Relaxed structures from a DFT study of CH3CH2OH adsorbed on Mo(110) precovered with 1.8 CH2CHCHCH2 per nm²

They can include metastable forms and reference structures, such as a clean host or a free molecule. Learned potentials proposed many of the starting structures, and made any amorphous part.

A slab (C10H18Mo64O), relaxed in rev-vdW-DF2 with the first 32 atoms held:
93
Lattice="10.9074 0 0 -3.6358 10.2836 0 0 0 25" pbc="T T F"
Mo 0 0 6
Mo 2.727 0 6
Mo 5.454 0 6
Mo 8.181 0 6
Mo -0.909 2.571 6
Mo 1.818 2.571 6
Mo 4.545 2.571 6
Mo 7.272 2.571 6
Mo -1.818 5.142 6
Mo 0.909 5.142 6
Mo 3.636 5.142 6
Mo 6.363 5.142 6
Mo -2.727 7.713 6
Mo 0 7.713 6
Mo 2.727 7.713 6
Mo 5.454 7.713 6
Mo 0.909 1.285 8.226
Mo 3.636 1.285 8.226
Mo 6.363 1.285 8.226
Mo 9.089 1.285 8.226
Mo 0 3.856 8.226
Mo 2.727 3.856 8.226
Mo 5.454 3.856 8.226
Mo 8.181 3.856 8.226
Mo -0.909 6.427 8.226
Mo 1.818 6.427 8.226
Mo 4.545 6.427 8.226
Mo 7.272 6.427 8.226
Mo -1.818 8.998 8.226
Mo 0.909 8.998 8.226
Mo 3.636 8.998 8.226
Mo 6.363 8.998 8.226
Mo 8.192 0.035 10.428
Mo 4.556 2.577 10.448
Mo -0.006 7.728 10.445
Mo 2.74 0.004 10.479
Mo 5.463 0.004 10.48
Mo 1.827 2.56 10.478
Mo 7.249 2.575 10.453
Mo 9.998 2.567 10.482
Mo 0.876 5.141 10.456
Mo 3.641 5.142 10.464
Mo 6.333 5.149 10.486
Mo 9.067 5.133 10.457
Mo -2.706 7.692 10.458
Mo 2.734 7.693 10.459
Mo 5.46 7.723 10.463
Mo -3.605 10.271 10.474
Mo 2.771 3.855 12.539
Mo 6.279 1.313 12.629
Mo 9.145 1.265 12.581
Mo 0.043 3.818 12.622
Mo 5.455 3.852 12.622
Mo 8.178 3.881 12.626
Mo 1.807 6.415 12.588
Mo 7.191 6.494 12.632
Mo 0.905 8.979 12.632
Mo 6.378 9.021 12.574
Mo 3.643 1.236 12.665
Mo 0.867 1.349 12.68
Mo -0.903 6.383 12.683
Mo -1.828 8.913 12.701
Mo 3.638 9.025 12.667
Mo 4.477 6.47 12.769
C -1.285 4.777 14.364
C -2.22 7.113 14.504
C 6.95 0.028 14.555
O 2.229 1.122 14.557
H 8.604 4.311 14.628
C 3.123 6.457 14.614
H 7.631 6.671 14.628
C 2.723 8.963 14.611
H 2.165 0.134 14.736
H 1.997 6.381 14.714
H 6.194 0.835 14.761
H -0.495 4.122 14.817
C -1.162 6.172 14.826
C 3.63 7.821 14.766
C -2.14 8.54 14.928
H 1.642 8.848 14.884
H 7.865 0.205 15.138
H 3.561 5.68 15.252
H -3.087 8.917 15.344
H 2.103 2.959 15.434
H 4.523 7.976 15.382
H -0.38 6.449 15.539
H -1.316 8.697 15.651
C 2.219 1.923 15.789
H 4.364 2.022 15.953
H 1.318 1.638 16.355
C 3.5 1.719 16.564
H 3.628 0.668 16.865
H 3.482 2.335 17.476

A slab (C10H18Mo64O), relaxed in rev-vdW-DF2 with the first 32 atoms held:
93
Lattice="10.9074 0 0 -3.6358 10.2836 0 0 0 25" pbc="T T F"
Mo 0 0 6
Mo 2.727 0 6
Mo 5.454 0 6
Mo 8.181 0 6
Mo -0.909 2.571 6
Mo 1.818 2.571 6
Mo 4.545 2.571 6
Mo 7.272 2.571 6
Mo -1.818 5.142 6
Mo 0.909 5.142 6
Mo 3.636 5.142 6
Mo 6.363 5.142 6
Mo -2.727 7.713 6
Mo 0 7.713 6
Mo 2.727 7.713 6
Mo 5.454 7.713 6
Mo 0.909 1.285 8.226
Mo 3.636 1.285 8.226
Mo 6.363 1.285 8.226
Mo 9.089 1.285 8.226
Mo 0 3.856 8.226
Mo 2.727 3.856 8.226
Mo 5.454 3.856 8.226
Mo 8.181 3.856 8.226
Mo -0.909 6.427 8.226
Mo 1.818 6.427 8.226
Mo 4.545 6.427 8.226
Mo 7.272 6.427 8.226
Mo -1.818 8.998 8.226
Mo 0.909 8.998 8.226
Mo 3.636 8.998 8.226
Mo 6.363 8.998 8.226
Mo 8.193 0.033 10.428
Mo 4.553 2.576 10.448
Mo 7.249 2.577 10.445
Mo 2.728 0.007 10.47
Mo -0.901 2.561 10.484
Mo 1.825 2.571 10.46
Mo 0.879 5.142 10.463
Mo 3.638 5.139 10.467
Mo 6.333 5.149 10.48
Mo 9.067 5.133 10.455
Mo -2.702 7.696 10.468
Mo -0.011 7.735 10.458
Mo 2.732 7.694 10.464
Mo 5.46 7.725 10.464
Mo -3.598 10.272 10.481
Mo 1.832 10.279 10.474
Mo 3.646 1.277 12.575
Mo 6.307 1.307 12.626
Mo 9.116 1.258 12.555
Mo 0.042 3.82 12.592
Mo 2.77 3.831 12.568
Mo 5.455 3.847 12.615
Mo 8.177 3.874 12.621
Mo 1.802 6.409 12.587
Mo 7.189 6.481 12.624
Mo 0.891 8.999 12.639
Mo 6.37 9.006 12.573
Mo 0.898 1.326 12.734
Mo -0.912 6.384 12.691
Mo 3.635 9.024 12.669
Mo 4.468 6.462 12.767
Mo -1.839 8.93 12.756
C -1.277 4.747 14.361
C -2.264 7.049 14.505
C 6.936 0.02 14.563
H 8.614 4.269 14.62
C 3.111 6.448 14.611
H 7.605 6.558 14.613
C 2.711 8.954 14.609
H 1.985 6.375 14.714
H 6.179 0.824 14.775
H -0.489 4.101 14.819
C -1.18 6.142 14.831
C 3.619 7.811 14.762
H 1.017 0.126 14.917
C -2.26 8.47 14.941
H 1.631 8.838 14.886
O 0.986 1.119 14.997
H 7.853 0.191 15.143
H 3.042 1.337 15.334
H 1.956 3.603 15.302
H 3.548 5.672 15.251
H 4.509 7.966 15.384
H 7.694 8.734 15.431
H -0.413 6.433 15.555
H -1.411 8.71 15.605
C 2.085 1.525 15.862
C 1.937 2.984 16.217
H 0.99 3.171 16.744
H 2.047 0.888 16.762
H 2.771 3.297 16.862

A slab (C10H18Mo64O), relaxed in rev-vdW-DF2 with the first 32 atoms held:
93
Lattice="10.9074 0 0 -3.6358 10.2836 0 0 0 25" pbc="T T F"
Mo 0 0 6
Mo 2.727 0 6
Mo 5.454 0 6
Mo 8.181 0 6
Mo -0.909 2.571 6
Mo 1.818 2.571 6
Mo 4.545 2.571 6
Mo 7.272 2.571 6
Mo -1.818 5.142 6
Mo 0.909 5.142 6
Mo 3.636 5.142 6
Mo 6.363 5.142 6
Mo -2.727 7.713 6
Mo 0 7.713 6
Mo 2.727 7.713 6
Mo 5.454 7.713 6
Mo 0.909 1.285 8.226
Mo 3.636 1.285 8.226
Mo 6.363 1.285 8.226
Mo 9.089 1.285 8.226
Mo 0 3.856 8.226
Mo 2.727 3.856 8.226
Mo 5.454 3.856 8.226
Mo 8.181 3.856 8.226
Mo -0.909 6.427 8.226
Mo 1.818 6.427 8.226
Mo 4.545 6.427 8.226
Mo 7.272 6.427 8.226
Mo -1.818 8.998 8.226
Mo 0.909 8.998 8.226
Mo 3.636 8.998 8.226
Mo 6.363 8.998 8.226
Mo 8.206 0.021 10.445
Mo 4.557 2.577 10.448
Mo 0.003 7.725 10.439
Mo 2.753 0.014 10.465
Mo 5.471 -0.001 10.482
Mo -0.907 2.57 10.482
Mo 1.82 2.566 10.479
Mo 7.258 2.568 10.454
Mo 0.871 5.146 10.464
Mo 3.631 5.144 10.46
Mo 6.324 5.136 10.459
Mo 9.067 5.137 10.454
Mo -2.71 7.707 10.451
Mo 2.736 7.695 10.466
Mo 5.455 7.727 10.469
Mo -3.614 10.273 10.48
Mo 2.762 3.856 12.539
Mo 6.283 1.304 12.632
Mo 9.166 1.275 12.595
Mo 0.025 3.849 12.639
Mo 5.443 3.842 12.6
Mo 8.189 3.853 12.629
Mo 1.79 6.413 12.596
Mo 7.158 6.436 12.563
Mo -1.841 8.918 12.62
Mo 0.891 8.973 12.649
Mo 3.653 1.237 12.651
Mo 0.874 1.367 12.672
Mo -0.939 6.375 12.708
Mo 3.652 9.027 12.681
Mo 6.417 9.046 12.672
Mo 4.458 6.457 12.758
C -1.306 4.819 14.432
C 8.424 7.007 14.426
H 7.455 6.36 14.522
C 6.9 0.009 14.568
O 2.253 1.157 14.569
H 8.603 4.29 14.644
C 3.101 6.441 14.61
C -2.759 8.459 14.632
C 2.676 8.942 14.596
H 1.975 6.346 14.714
H 2.339 0.189 14.77
H 6.138 0.813 14.761
C 3.586 7.809 14.778
H 7.047 8.621 14.816
H 1.584 8.819 14.846
H -0.512 4.232 14.946
C -1.335 6.24 14.851
H 7.802 0.181 15.17
H 3.55 5.665 15.243
H 2.074 2.998 15.418
H 4.463 7.974 15.416
H -2.258 8.922 15.506
H -0.611 6.63 15.573
C 2.261 1.979 15.791
H 4.402 2.197 15.858
H 1.401 1.66 16.4
C 3.583 1.859 16.512
H 3.784 0.823 16.826
H 3.569 2.492 17.412

A slab (C10H18Mo64O), relaxed in rev-vdW-DF2 with the first 32 atoms held:
93
Lattice="10.9074 0 0 -3.6358 10.2836 0 0 0 25" pbc="T T F"
Mo 0 0 6
Mo 2.727 0 6
Mo 5.454 0 6
Mo 8.181 0 6
Mo -0.909 2.571 6
Mo 1.818 2.571 6
Mo 4.545 2.571 6
Mo 7.272 2.571 6
Mo -1.818 5.142 6
Mo 0.909 5.142 6
Mo 3.636 5.142 6
Mo 6.363 5.142 6
Mo -2.727 7.713 6
Mo 0 7.713 6
Mo 2.727 7.713 6
Mo 5.454 7.713 6
Mo 0.909 1.285 8.226
Mo 3.636 1.285 8.226
Mo 6.363 1.285 8.226
Mo 9.089 1.285 8.226
Mo 0 3.856 8.226
Mo 2.727 3.856 8.226
Mo 5.454 3.856 8.226
Mo 8.181 3.856 8.226
Mo -0.909 6.427 8.226
Mo 1.818 6.427 8.226
Mo 4.545 6.427 8.226
Mo 7.272 6.427 8.226
Mo -1.818 8.998 8.226
Mo 0.909 8.998 8.226
Mo 3.636 8.998 8.226
Mo 6.363 8.998 8.226
Mo 5.463 0.004 10.45
Mo 8.166 0.002 10.448
Mo 0.91 5.16 10.448
Mo 5.477 7.73 10.44
Mo 2.728 0.002 10.469
Mo 1.784 2.576 10.472
Mo 4.538 2.568 10.464
Mo 7.234 2.567 10.457
Mo 9.976 2.564 10.454
Mo -1.798 5.14 10.456
Mo 3.644 5.125 10.469
Mo 6.363 5.157 10.469
Mo -2.702 7.706 10.479
Mo 0.019 7.727 10.452
Mo 2.75 7.705 10.476
Mo -3.627 10.279 10.488
Mo 0.931 1.285 12.619
Mo 3.667 1.25 12.579
Mo 6.348 1.268 12.594
Mo 9.102 1.277 12.635
Mo 2.7 3.831 12.592
Mo 8.07 3.858 12.559
Mo -0.926 6.394 12.64
Mo 1.804 6.419 12.643
Mo 0.921 8.979 12.575
Mo 3.585 9.013 12.631
Mo 6.403 8.983 12.569
Mo -0.039 3.814 12.712
Mo 4.566 6.456 12.682
Mo 7.331 6.471 12.671
Mo -1.824 9.037 12.717
Mo 5.363 3.88 12.754
C -0.383 2.262 14.439
C 9.31 4.423 14.435
H 8.356 3.763 14.529
C 4.005 3.857 14.606
C -1.897 5.87 14.598
C 3.576 6.358 14.591
C 4.16 7.709 14.574
H 9.537 1.716 14.655
H 2.88 3.763 14.712
C 4.491 5.226 14.771
H 2.488 6.232 14.848
H 3.399 8.511 14.775
C -0.432 3.683 14.856
H 7.94 6.046 14.884
H 0.428 1.697 14.951
O -1.87 8.956 15.028
H -2.777 9.319 15.136
H 4.455 3.082 15.239
H 5.066 7.875 15.172
H -1.277 6.449 15.303
H 5.364 5.391 15.414
H 2.766 0.421 15.594
H 0.286 4.087 15.575
H 0.028 9.174 15.715
C -0.946 9.648 15.91
C -1.377 9.509 17.355
H -2.355 9.985 17.525
H -1.447 8.451 17.645
H -0.646 10.003 18.012
